Relaxed structures from a DFT study of these cases:
- the B-B pair (interstitial B) in Cu (Fm-3m); 108-site supercell
- interstitial B in Cu (Fm-3m); 108-site supercell

They can include metastable forms, forms that only their symmetry keeps from distorting, and reference structures, such as a clean host or a free molecule. Many lattices were held, and may come from another functional. Learned potentials proposed many of the starting structures, and made any amorphous part.

A supercell with interstitial B and interstitial B (2 B and 108 Cu atoms), relaxed in r2SCAN:
110
Lattice="0 0 10.7158 10.7158 0 0 0 10.7158 0" pbc="T T T"
Cu 7.143 3.572 0.012
B 9.203 3.572 0.273
B 10.443 3.572 1.513
Cu 0.02 1.615 1.806
Cu 7.083 1.708 1.812
Cu 3.576 1.78 1.79
Cu 1.787 3.572 1.774
Cu 5.363 3.572 1.795
Cu 3.576 5.364 1.79
Cu 7.083 5.436 1.812
Cu 0.02 5.529 1.806
Cu 1.823 7.186 1.791
Cu 5.332 7.162 1.794
Cu 8.903 7.209 1.812
Cu 0.013 8.93 1.799
Cu 3.586 8.93 1.795
Cu 7.107 8.93 1.802
Cu 1.823 10.674 1.791
Cu 5.332 10.697 1.794
Cu 8.903 10.651 1.812
Cu 8.577 3.572 2.139
Cu 8.903 1.708 3.633
Cu 1.794 1.767 3.58
Cu 5.329 1.758 3.594
Cu 3.57 3.572 3.573
Cu 10.704 3.572 3.573
Cu 1.794 5.377 3.58
Cu 5.329 5.386 3.594
Cu 8.903 5.436 3.633
Cu 0.005 7.186 3.609
Cu 3.569 7.153 3.581
Cu 7.118 7.171 3.597
Cu 1.804 8.93 3.59
Cu 5.341 8.93 3.591
Cu 8.914 8.93 3.608
Cu 0.005 10.674 3.609
Cu 3.569 10.706 3.581
Cu 7.118 10.689 3.597
Cu 6.979 3.572 3.737
Cu 0.004 1.78 5.362
Cu 3.569 1.773 5.355
Cu 7.122 1.758 5.387
Cu 1.787 3.572 5.356
Cu 5.313 3.572 5.403
Cu 8.921 3.572 5.353
Cu 0.004 5.364 5.362
Cu 3.569 5.371 5.355
Cu 7.122 5.386 5.387
Cu 1.795 7.153 5.355
Cu 5.346 7.156 5.37
Cu 8.922 7.162 5.384
Cu 0.009 8.93 5.372
Cu 3.577 8.93 5.363
Cu 7.125 8.93 5.375
Cu 1.795 10.706 5.355
Cu 5.346 10.704 5.37
Cu 8.922 10.697 5.384
Cu 1.808 1.758 7.115
Cu 5.361 1.773 7.147
Cu 8.926 1.78 7.14
Cu 0.009 3.572 7.149
Cu 3.617 3.572 7.099
Cu 7.143 3.572 7.146
Cu 1.808 5.386 7.115
Cu 5.361 5.371 7.147
Cu 8.926 5.364 7.14
Cu 0.008 7.162 7.118
Cu 3.584 7.156 7.132
Cu 7.134 7.153 7.147
Cu 1.805 8.93 7.127
Cu 5.353 8.93 7.139
Cu 8.921 8.93 7.13
Cu 0.008 10.697 7.118
Cu 3.584 10.704 7.132
Cu 7.134 10.706 7.147
Cu 1.951 3.572 8.765
Cu 0.026 1.708 8.868
Cu 3.601 1.758 8.908
Cu 7.136 1.767 8.922
Cu 5.36 3.572 8.929
Cu 8.942 3.572 8.929
Cu 0.026 5.436 8.868
Cu 3.601 5.386 8.908
Cu 7.136 5.377 8.922
Cu 1.811 7.171 8.904
Cu 5.361 7.153 8.92
Cu 8.924 7.186 8.893
Cu 0.016 8.93 8.893
Cu 3.589 8.93 8.911
Cu 7.125 8.93 8.911
Cu 1.811 10.689 8.904
Cu 5.361 10.706 8.92
Cu 8.924 10.674 8.893
Cu 0.353 3.572 10.363
Cu 8.91 1.615 10.696
Cu 1.847 1.708 10.689
Cu 5.354 1.78 10.712
Cu 3.567 3.572 10.707
Cu 1.847 5.436 10.689
Cu 5.354 5.364 10.712
Cu 8.91 5.529 10.696
Cu 0.026 7.209 10.689
Cu 3.598 7.162 10.708
Cu 7.107 7.186 10.71
Cu 1.822 8.93 10.7
Cu 5.344 8.93 10.707
Cu 8.917 8.93 10.703
Cu 0.026 10.651 10.689
Cu 3.598 10.697 10.708
Cu 7.107 10.674 10.71

A supercell with interstitial B and interstitial B (2 B and 108 Cu atoms), relaxed in r2SCAN:
110
Lattice="0 0 10.7158 10.7158 0 0 0 10.7158 0" pbc="T T T"
Cu 1.908 0 1.786
Cu 5.358 0 1.786
Cu 8.808 0 1.786
Cu 0 1.466 1.786
Cu 3.619 1.778 1.786
Cu 7.096 1.778 1.786
B 0 3.377 1.786
Cu 1.941 3.577 1.786
Cu 5.358 3.565 1.786
Cu 8.775 3.577 1.786
Cu 0 5.358 1.786
Cu 3.636 5.358 1.786
Cu 7.08 5.358 1.786
Cu 1.941 7.139 1.786
Cu 8.775 7.139 1.786
Cu 5.358 7.151 1.786
B 0 7.339 1.786
Cu 3.619 8.938 1.786
Cu 7.096 8.938 1.786
Cu 0 9.25 1.786
Cu 3.591 0 3.594
Cu 7.124 0 3.594
Cu 1.799 1.783 3.585
Cu 5.358 1.778 3.596
Cu 8.917 1.783 3.585
Cu 3.605 3.569 3.604
Cu 7.111 3.569 3.604
Cu 1.818 5.358 3.604
Cu 5.358 5.358 3.601
Cu 8.898 5.358 3.604
Cu 3.605 7.146 3.604
Cu 7.111 7.146 3.604
Cu 1.799 8.933 3.585
Cu 5.358 8.937 3.596
Cu 8.917 8.933 3.585
Cu 0 0 3.694
Cu 0 3.577 3.727
Cu 0 7.139 3.727
Cu 1.808 0 5.377
Cu 5.358 0 5.373
Cu 8.908 0 5.377
Cu 0 1.778 5.405
Cu 3.582 1.782 5.368
Cu 7.134 1.782 5.368
Cu 1.818 3.569 5.391
Cu 5.358 3.565 5.378
Cu 8.898 3.569 5.391
Cu 0 5.358 5.422
Cu 3.589 5.358 5.375
Cu 7.127 5.358 5.375
Cu 1.818 7.146 5.391
Cu 8.898 7.146 5.391
Cu 5.358 7.151 5.378
Cu 0 8.938 5.405
Cu 3.582 8.934 5.368
Cu 7.134 8.934 5.368
Cu 0 0 7.144
Cu 3.587 0 7.144
Cu 7.128 0 7.144
Cu 1.81 1.778 7.144
Cu 5.358 1.778 7.144
Cu 8.906 1.778 7.144
Cu 0 3.565 7.144
Cu 3.592 3.565 7.144
Cu 7.123 3.565 7.144
Cu 1.815 5.358 7.144
Cu 5.358 5.358 7.144
Cu 8.901 5.358 7.144
Cu 0 7.151 7.144
Cu 3.592 7.151 7.144
Cu 7.123 7.151 7.144
Cu 1.81 8.937 7.144
Cu 5.358 8.938 7.144
Cu 8.906 8.937 7.144
Cu 1.808 0 8.91
Cu 5.358 0 8.914
Cu 8.908 0 8.91
Cu 0 1.778 8.882
Cu 3.582 1.782 8.92
Cu 7.134 1.782 8.92
Cu 1.818 3.569 8.897
Cu 5.358 3.565 8.909
Cu 8.898 3.569 8.897
Cu 0 5.358 8.866
Cu 3.589 5.358 8.913
Cu 7.127 5.358 8.913
Cu 1.818 7.146 8.897
Cu 8.898 7.146 8.897
Cu 5.358 7.151 8.909
Cu 0 8.938 8.882
Cu 3.582 8.934 8.92
Cu 7.134 8.934 8.92
Cu 0 0 10.594
Cu 0 3.577 10.561
Cu 0 7.139 10.561
Cu 3.591 0 10.694
Cu 7.124 0 10.694
Cu 1.799 1.783 10.703
Cu 5.358 1.778 10.692
Cu 8.917 1.783 10.703
Cu 3.605 3.569 10.684
Cu 7.111 3.569 10.684
Cu 1.818 5.358 10.684
Cu 5.358 5.358 10.686
Cu 8.898 5.358 10.684
Cu 3.605 7.146 10.684
Cu 7.111 7.146 10.684
Cu 1.799 8.933 10.703
Cu 5.358 8.937 10.692
Cu 8.917 8.933 10.703

A supercell with interstitial B and interstitial B (2 B and 108 Cu atoms), relaxed in r2SCAN:
110
Lattice="0 0 10.7158 10.7158 0 0 0 10.7158 0" pbc="T T T"
Cu 1.827 10.667 1.61
Cu 1.962 3.62 1.745
Cu 10.712 1.6 1.782
Cu 3.612 1.77 1.773
Cu 7.115 1.774 1.773
B 0.021 3.54 1.807
Cu 5.366 3.579 1.779
Cu 8.789 3.58 1.782
Cu 3.625 5.395 1.772
Cu 7.117 5.383 1.776
Cu 10.702 5.493 1.773
Cu 1.811 7.144 1.761
Cu 5.368 7.153 1.778
Cu 8.899 7.166 1.777
Cu 3.6 8.912 1.77
Cu 7.125 8.916 1.771
Cu 10.702 8.919 1.772
Cu 5.383 10.702 1.761
Cu 8.869 10.68 1.76
B 1.764 0.032 3.55
Cu 5.386 1.798 3.585
Cu 8.89 1.802 3.585
Cu 1.79 1.972 3.576
Cu 3.632 3.608 3.598
Cu 7.118 3.586 3.597
Cu 1.8 5.369 3.586
Cu 5.376 5.372 3.587
Cu 8.902 5.375 3.588
Cu 3.603 7.122 3.581
Cu 7.134 7.134 3.579
Cu 10.691 7.144 3.597
Cu 1.799 8.795 3.585
Cu 5.385 8.905 3.582
Cu 8.877 8.893 3.586
Cu 3.713 10.707 3.576
Cu 7.136 10.709 3.579
Cu 10.54 10.667 3.613
Cu 10.675 3.62 3.748
Cu 3.585 1.791 5.371
Cu 7.136 1.792 5.378
Cu 10.703 1.77 5.398
Cu 1.812 3.608 5.418
Cu 5.366 3.577 5.38
Cu 8.891 3.58 5.404
Cu 3.594 5.366 5.38
Cu 7.137 5.365 5.377
Cu 10.702 5.395 5.411
Cu 1.795 7.122 5.389
Cu 5.364 7.144 5.373
Cu 8.913 7.144 5.375
Cu 3.59 8.919 5.376
Cu 7.133 8.916 5.378
Cu 10.7 8.912 5.386
Cu 5.383 10.71 5.387
Cu 8.884 10.708 5.397
Cu 1.79 10.707 5.499
Cu 5.363 1.783 7.149
Cu 3.587 7.144 7.15
Cu 5.363 8.923 7.149
Cu 1.799 1.798 7.172
Cu 8.91 1.78 7.152
Cu 3.595 3.577 7.152
Cu 7.129 3.578 7.154
Cu 10.709 3.579 7.152
Cu 1.801 5.372 7.162
Cu 5.365 5.367 7.151
Cu 8.909 5.372 7.155
Cu 7.136 7.144 7.152
Cu 10.708 7.153 7.154
Cu 1.796 8.905 7.171
Cu 8.911 8.923 7.151
Cu 3.601 10.71 7.169
Cu 7.133 10.71 7.159
Cu 10.691 10.702 7.169
Cu 3.592 1.792 8.922
Cu 7.139 1.789 8.925
Cu 10.703 1.774 8.901
Cu 1.811 3.586 8.904
Cu 5.368 3.578 8.915
Cu 8.901 3.577 8.905
Cu 3.591 5.365 8.923
Cu 7.138 5.365 8.924
Cu 10.706 5.383 8.903
Cu 1.793 7.134 8.92
Cu 5.366 7.144 8.922
Cu 8.915 7.144 8.924
Cu 3.592 8.916 8.919
Cu 7.136 8.921 8.922
Cu 10.701 8.916 8.911
Cu 1.793 10.709 8.922
Cu 5.373 10.71 8.919
Cu 8.907 10.711 8.922
Cu 10.712 3.58 10.575
Cu 1.799 1.802 10.676
Cu 5.366 1.78 10.696
Cu 8.917 1.781 10.703
Cu 3.618 3.58 10.677
Cu 7.119 3.577 10.687
Cu 1.802 5.375 10.688
Cu 5.369 5.372 10.695
Cu 8.912 5.369 10.698
Cu 3.589 7.144 10.699
Cu 7.138 7.144 10.701
Cu 10.707 7.166 10.685
Cu 1.8 8.893 10.663
Cu 5.365 8.923 10.697
Cu 8.908 8.922 10.693
Cu 3.611 10.708 10.669
Cu 7.136 10.711 10.693
Cu 10.69 10.68 10.655
